Relaxed structures from a DFT study of gaseous SiMe3Cl; name: chlorotrimethylsilane

They can include metastable forms and fragments. An ion may have rearranged or come apart. Learned potentials proposed many of the starting structures.

The cation of SiMe3Cl (3 C, 1 Cl, 9 H and 1 Si atoms, charge +1, doublet), relaxed in ωB97X-D3(BJ):
14
pbc="F F F"
Si -0.441 -0.371 -0.014
C 1.665 -0.471 0.632
H 1.909 0.57 0.38
H 1.534 -0.722 1.691
H 2.041 -1.259 -0.031
C -1.092 0.893 1.141
H -0.611 1.87 0.982
H -2.171 1 0.926
H -0.986 0.588 2.192
C -0.232 -0.017 -1.799
H -1.245 0.019 -2.24
H 0.249 0.96 -1.963
H 0.333 -0.807 -2.315
Cl -0.954 -2.254 0.418
